Relaxed crystal structures

TaS3 (C2/m), relaxed in r2SCAN+rVV10:
{"group": "C2/m", "cell": {"a": 20.056, "b": 3.348, "c": 15.172, "beta": 112.26}, "sites": [["Ta", "4i", 0.151, 0, 0.4506], ["Ta", "4i", 0.1512, 0, 0.951], ["Ta", "4i", 0.3276, 0, 0.7883], ["S", "4i", 0.1033, 0, 0.269], ["S", "4i", 0.1029, 0, 0.0849], ["S", "4i", 0.2741, 0, 0.592], ["S", "4i", 0.2689, 0, 0.2599], ["S", "4i", 0.2738, 0, 0.9316], ["S", "4i", 0.3804, 0, 0.1832], ["S", "4i", 0.3795, 0, 0.446], ["S", "4i", 0.4493, 0, 0.1091], ["S", "4i", 0.45, 0, 0.5889]]}

TbB (Cmcm), relaxed in r2SCAN+rVV10:
{"group": "Cmcm", "cell": {"a": 3.555, "b": 13.005, "c": 3.165}, "sites": [["Tb", "4c", 0, 0.1257, 0.25], ["B", "4c", 0, 0.4775, 0.25]]}

TbB (R-3m), relaxed in r2SCAN+rVV10:
{"group": "R-3m", "cell": {"a": 3.304, "c": 21.605}, "sites": [["Tb", "6c", 0, 0, 0.0872], ["B", "6c", 0, 0, 0.333]]}
